Relaxed structures: amorphous Ni54Cu21Ta13Co12

A learned potential made each cell by melting and quenching, and DFT then relaxed it at 0 K.

A cell of the glass, with its volume free (12 Co, 21 Cu, 54 Ni and 13 Ta atoms), relaxed in r2SCAN:
100
Lattice="10.5802 0 0 0 10.5802 0 0 0 10.5802" pbc="T T T"
Cu 9.68 3.984 0.09
Ni 0.695 7.732 0.061
Co 7.318 8.271 0.086
Ni 4.927 1.028 0.351
Ni 3.545 4.938 0.448
Cu 1.016 5.393 0.394
Ni 8.127 2.183 0.708
Ni 5.677 5.971 0.681
Ni 1.888 3.225 0.763
Ni 4.982 8.178 0.905
Cu 2.629 0.61 1.079
Ni 8.962 10.285 1.054
Co 7.609 4.747 1.237
Ni 2.833 7.048 1.31
Ta 10.534 1.772 1.408
Ni 4.035 2.942 1.675
Ni 9.372 8.113 1.703
Ta 6.406 10.063 1.684
Ni 1.534 8.974 1.928
Ni 6.291 2.189 2.141
Ni 0.64 6.671 2.288
Ta 7.126 7.136 2.456
Ni 0.351 4.055 2.559
Ta 2.593 4.901 2.722
Ni 3.854 9.142 2.733
Cu 4.327 0.871 2.768
Cu 8.387 1.129 2.835
Ni 8.652 3.455 2.769
Ni 4.532 6.786 2.844
Cu 2.136 2.087 2.962
Ta 5.594 4.495 2.966
Co 9.254 5.819 2.957
Cu 10.471 10.26 2.99
Cu 8.285 9.441 3.596
Co 2.267 7.511 3.683
Ni 10.543 1.946 3.923
Ni 6.408 0.502 4.02
Ni 5.953 8.762 4.034
Cu 10.262 8.015 4.13
Cu 2.048 9.931 4.122
Co 7.013 2.774 4.316
Ni 4.055 2.89 4.319
Ni 7.696 5.072 4.474
Ni 0.942 5.902 4.731
Ni 1.705 3.686 4.778
Ni 3.573 5.523 4.818
Ni 5.828 6.436 4.769
Cu 9.817 4.046 4.88
Cu 4.272 0.158 4.984
Ni 8.577 1.18 5.129
Cu 7.973 7.537 5.05
Cu 2.071 1.45 5.315
Ta 3.914 8.112 5.405
Cu 0.05 10.411 5.473
Ni 5.607 4.188 5.575
Ni 7.31 9.859 5.889
Co 1.264 8.128 6.009
Cu 9.588 6.219 6.146
Co 6.29 1.602 6.233
Ni 10.34 2.159 6.351
Co 7.941 3.285 6.51
Ni 6.195 7.941 6.624
Ni 2.523 10.09 6.613
Ta 3.301 3.986 6.806
Ni 0.649 4.471 6.842
Ni 7.053 5.612 6.806
Cu 9.485 8.746 6.84
Ni 4.066 1.671 6.886
Ni 4.715 6.116 6.895
Ni 2.336 6.318 7.03
Ni 5.115 10.008 7.12
Ta 8.419 0.824 7.538
Ni 1.81 2.246 7.539
Ni 5.857 3.547 7.845
Cu 0.422 0.201 7.902
Co 3.66 8.268 7.946
Cu 8.963 4.799 8.106
Cu 8.236 7.123 8.198
Ni 7.202 9.305 8.243
Co 1.383 8.638 8.453
Ni 5.735 1.293 8.617
Cu 10.35 2.994 8.573
Ta 0.336 6.365 8.559
Ta 3.187 0.245 8.856
Ni 4.409 5.033 8.936
Co 7.854 2.759 9.017
Ni 1.924 4.344 9.004
Ta 5.619 7.205 9.007
Ni 3.651 2.68 9.334
Ni 7.092 5.235 9.421
Ni 2.705 6.687 9.503
Ta 9.427 9.048 9.508
Co 5.279 9.626 9.627
Ni 9.607 1.067 9.741
Ni 1.385 1.716 9.759
Ni 7.323 0.336 10.007
Ni 2.985 8.962 10.443
Ta 5.778 3.395 10.48
Ni 9.11 6.459 10.484
Ni 0.81 10.138 10.494

A cell of the glass, with its volume free (12 Co, 21 Cu, 54 Ni and 13 Ta atoms), relaxed in r2SCAN:
100
Lattice="10.573 0 0 0 10.573 0 0 0 10.573" pbc="T T T"
Ni 8.911 4.013 0.038
Ni 7.545 8.501 0.147
Ni 6.891 5.138 0.237
Cu 3.108 7.858 0.327
Cu 9.21 1.57 0.418
Ni 0.498 7.418 0.444
Co 4.151 2.528 0.533
Co 3.979 4.903 0.558
Ni 9.686 9.636 0.601
Ni 8.891 6.564 0.772
Cu 0.954 0.994 1.07
Co 7.503 0.07 1.218
Ni 1.898 3.38 1.185
Co 0.142 5.109 1.215
Ni 3.289 10.352 1.258
Ta 5.488 9.064 1.476
Ni 6.842 6.858 1.943
Ni 5.548 1.237 1.999
Ni 10.137 3.003 1.955
Ni 5.871 3.771 2.006
Co 2.107 6.271 2.037
Ni 4.585 6.466 2.081
Ta 1.057 9.029 2.166
Ni 9.603 0.45 2.543
Co 7.812 2.143 2.471
Ta 8.245 4.755 2.484
Ni 3.161 1.703 2.555
Ta 8.508 8.616 2.685
Ni 3.554 4.19 2.83
Ni 3.435 8.411 2.808
Ni 10.216 6.724 2.929
Cu 1.073 4.522 3.456
Ni 7.081 10.537 3.505
Ta 0.946 1.754 3.574
Ni 5.883 8.14 3.816
Cu 5.787 5.322 3.924
Cu 5.02 2.651 4.027
Ni 2.269 10.129 4.04
Ta 4.676 10.513 3.956
Ni 3.539 6.306 4.094
Ni 7.853 6.684 4.094
Cu 1.52 7.445 4.247
Ni 9.589 3.414 4.257
Ni 10.445 9.607 4.333
Ni 7.201 3.332 4.395
Ta 8.916 1.07 4.864
Ni 3.013 1.752 4.972
Co 9.8 7.514 5.227
Ni 3.751 8.501 5.165
Ta 3.063 4.26 5.293
Ni 8.052 9.222 5.275
Ni 6.343 1.038 5.61
Cu 8.715 5.131 5.616
Ni 0.895 3.153 5.661
Ni 0.588 5.563 5.667
Ni 1.085 0.592 5.801
Cu 5.066 6.619 5.927
Co 1.605 8.748 6.181
Cu 5.847 9.066 6.198
Cu 6.32 4.523 6.337
Ni 8.303 2.909 6.419
Ni 2.676 6.552 6.42
Cu 7.456 7.004 6.44
Ni 4.692 2.538 6.474
Ta 3.675 0.111 6.708
Ta 10.002 9.536 6.948
Ni 8.121 0.599 7.191
Ni 10.353 1.72 7.244
Cu 2.271 2.334 7.43
Ni 4.066 4.632 7.402
Ni 9.758 6.715 7.374
Ni 10.008 4.149 7.47
Ni 3.758 8.312 7.575
Ni 1.593 4.976 7.841
Ni 5.879 0.205 7.945
Co 6.54 2.485 7.931
Cu 7.679 8.866 7.887
Ni 1.644 10.27 8.025
Cu 5.861 6.25 8.137
Co 7.78 4.483 8.442
Ta 1.351 7.514 8.474
Ni 4.391 1.852 8.766
Co 8.733 2.364 8.769
Cu 3.621 6.289 8.973
Cu 7.939 6.772 9.123
Cu 5.659 8.692 9.067
Co 10.269 0.45 9.189
Ni 9.727 8.438 9.211
Ni 5.359 4.115 9.324
Ni 2.963 3.685 9.365
Ni 10.178 5.677 9.417
Cu 3.632 9.901 9.391
Ni 7.899 0.072 9.526
Ta 0.521 3.184 9.613
Ni 2.279 1.363 9.77
Cu 1.396 9.573 10.249
Ni 5.533 0.357 10.325
Ni 1.834 5.549 10.292
Ta 6.784 2.5 10.55
Cu 5.438 6.887 10.467

A cell of the glass, with its volume free (12 Co, 21 Cu, 54 Ni and 13 Ta atoms), relaxed in r2SCAN:
100
Lattice="10.5716 0 0 0 10.5716 0 0 0 10.5716" pbc="T T T"
Ni 0.502 2.817 0.043
Cu 5.678 4.691 0.061
Co 2.538 0.86 0.225
Ni 8.663 1.646 0.388
Cu 0.983 6.921 0.422
Ni 3.436 5.843 0.467
Cu 0.228 0.613 0.902
Co 7.284 6.403 0.956
Ni 4.453 10.056 1.027
Ni 8.047 3.777 1.063
Ni 6.089 2.556 1.275
Ni 1.306 4.695 1.304
Co 2.951 8.12 1.299
Co 9.523 5.449 1.48
Ni 9.078 7.8 1.703
Cu 0.58 8.931 1.675
Cu 8.586 10.169 1.716
Ni 3.989 1.784 2.034
Ni 1.698 2.327 2.139
Ni 4.145 4.186 2.131
Ni 10 2.983 2.216
Ni 4.987 6.526 2.152
Co 6.604 8.44 2.18
Ta 2.472 10.461 2.568
Ta 6.082 0.346 2.658
Ni 2.706 6.063 2.722
Ni 7.883 2.047 2.858
Ta 6.651 4.788 2.873
Ni 0.329 6.554 2.989
Ni 10.362 0.527 3.129
Ni 4.38 8.783 3.175
Co 5.518 2.733 3.617
Ta 1.072 4.223 3.724
Ni 9.049 4.715 3.748
Cu 2.044 8.116 3.691
Ni 10.252 8.677 3.838
Ta 8.169 7.443 3.934
Ni 3.238 2.997 4.178
Cu 8.352 10.26 4.154
Ni 4.272 0.649 4.254
Ni 5.796 6.976 4.316
Cu 4.275 5.117 4.407
Cu 1.543 1.441 4.457
Ni 6.221 9.294 4.614
Ta 9.445 2.182 4.732
Ni 7.355 3.48 4.942
Ni 6.559 1.167 5.111
Ni 2.032 6.035 5.069
Ni 2.59 9.944 5.166
Cu 10.148 6.171 5.324
Ni 3.807 7.859 5.426
Cu 10.565 10.319 5.424
Ni 7.57 5.706 5.53
Ni 0.947 3.187 5.953
Ni 5.31 3.237 6.012
Ni 1.126 8.088 5.973
Ni 9.28 8.281 6.059
Cu 3.547 1.73 6.244
Ni 9.263 4.059 6.422
Ni 4.876 9.985 6.42
Ni 5.19 5.931 6.452
Ni 6.873 7.816 6.512
Cu 3.101 4.307 6.585
Cu 7.863 10.253 6.554
Cu 1.47 0.976 6.837
Ni 7.665 2.225 7.019
Ni 9.861 1.504 7.073
Co 0.717 5.176 7.203
Ni 2.754 6.695 7.215
Ta 6.755 4.464 7.644
Co 8.909 6.17 7.625
Ta 2.641 9.345 7.564
Ni 10.557 9.758 7.742
Ta 5.618 1.243 7.842
Ni 4.743 7.917 7.781
Ni 1.393 3.136 8.337
Co 8.584 8.448 8.26
Ni 4.45 3.358 8.409
Ta 0.515 7.41 8.354
Cu 6.432 9.399 8.464
Ni 3.022 1.335 8.558
Cu 8.41 0.429 8.815
Cu 4.536 5.742 8.774
Ta 9.3 3.008 8.865
Ni 6.801 6.88 8.859
Ni 2.202 5.306 9.07
Co 0.591 0.948 9.153
Ni 4.252 9.927 9.294
Ni 6.865 2.699 9.53
Co 2.925 7.586 9.454
Ni 8.042 4.96 9.673
Cu 10.55 5.034 9.72
Cu 9.19 6.958 10.044
Ni 1.613 9.406 10.03
Ni 9.855 9.37 10.097
Ni 4.731 1.59 10.198
Ta 5.196 7.793 10.541
Co 7.599 8.672 10.547
Cu 6.654 0.268 10.566
Ta 3.016 3.353 10.554

A cell of the glass, with its volume free (12 Co, 21 Cu, 54 Ni and 13 Ta atoms), relaxed in r2SCAN:
100
Lattice="10.5683 0 0 0 10.5683 0 0 0 10.5683" pbc="T T T"
Cu 2.959 2.785 0.092
Ni 3.327 5.359 0.107
Co 7.377 10.063 0.067
Ni 7.912 7.654 0.394
Ni 1.531 8.684 0.354
Ta 9.689 5.173 0.505
Co 5.052 10.253 0.451
Cu 9.34 1.171 0.819
Ta 6.598 1.798 1.085
Ta 5.712 6.196 1.107
Ni 10.131 7.503 1.1
Ni 2.79 10.433 1.12
Ni 3.858 7.988 1.232
Cu 1.628 4.264 1.629
Ni 1.692 6.662 1.644
Cu 1.306 1.862 1.713
Ni 7.416 4.192 1.798
Ni 6.262 8.679 1.758
Ni 4.855 3.85 1.95
Cu 4.137 1.577 2.031
Co 0.48 10.047 1.999
Ni 9.819 3.29 2.068
Ta 8.606 9.729 2.411
Co 3.602 5.714 2.482
Ni 10.309 5.505 2.787
Ta 8.162 6.795 2.779
Co 4.391 9.838 2.826
Ni 8.127 1.978 3.026
Ni 6.378 0.347 3.126
Ta 2.355 8.573 3.203
Ni 0.095 7.783 3.33
Ni 2.181 0.569 3.402
Cu 4.847 7.495 3.423
Cu 3.009 3.207 3.537
Co 6.207 5.384 3.536
Cu 10.35 1.472 3.633
Ta 5.887 2.808 3.944
Ni 0.679 3.668 4.02
Ni 8.484 4.332 4.029
Cu 1.784 5.935 4.041
Ni 6.802 8.723 4.088
Co 4.202 1.013 4.517
Ni 0.254 9.948 4.515
Co 4.19 5.118 4.634
Co 8.375 0.107 4.758
Ni 9.02 8.383 4.786
Ni 10.159 5.854 5.167
Ni 7.816 6.408 5.169
Ni 4.743 9.205 5.337
Ni 2.485 9.864 5.381
Co 6.183 0.451 5.527
Cu 8.008 2.441 5.534
Ni 3.296 7.226 5.53
Ta 1.837 1.826 5.582
Cu 5.677 6.939 5.559
Ni 6.507 4.376 5.752
Ta 0.915 7.861 5.805
Ni 4.002 3.106 5.913
Ni 10.028 1.249 6.149
Cu 2.077 4.614 6.066
Cu 10.375 3.643 6.21
Co 7.122 8.839 6.417
Ni 8.556 4.949 6.815
Ni 9.783 9.598 6.785
Ni 3.986 0.417 6.86
Ni 9.204 7.349 6.919
Ni 4.745 5.294 6.953
Ni 7.818 0.445 7.16
Ta 5.774 2.206 7.328
Ni 2.733 8.808 7.393
Cu 1.306 0.154 7.507
Ni 0.438 5.938 7.522
Ni 4.937 7.972 7.595
Ni 8.595 2.642 7.82
Ta 7.067 6.708 7.922
Ni 2.83 2.082 8.034
Ta 2.815 6.339 7.972
Cu 0.455 2.327 8.094
Ni 6.77 4.19 8.271
Cu 5.788 10.146 8.383
Ni 8.192 8.955 8.629
Ni 4.128 3.869 8.665
Ta 0.53 8.492 8.68
Cu 9.528 0.553 8.836
Ni 9.778 4.407 8.767
Cu 1.717 4.187 8.948
Co 5.076 6.002 9.222
Ni 9.355 6.849 9.246
Cu 3.226 10.375 9.197
Ni 7.19 1.404 9.267
Ni 4.791 1.618 9.632
Ni 3.376 7.967 9.582
Ni 1.146 6.38 9.924
Ni 5.852 8.2 9.902
Cu 1.061 0.525 10.087
Ni 7.465 5.438 10.104
Ni 8.325 3.172 10.303
Cu 0.279 2.887 10.412
Ni 5.759 3.772 10.367
Ni 9.713 9.467 10.566
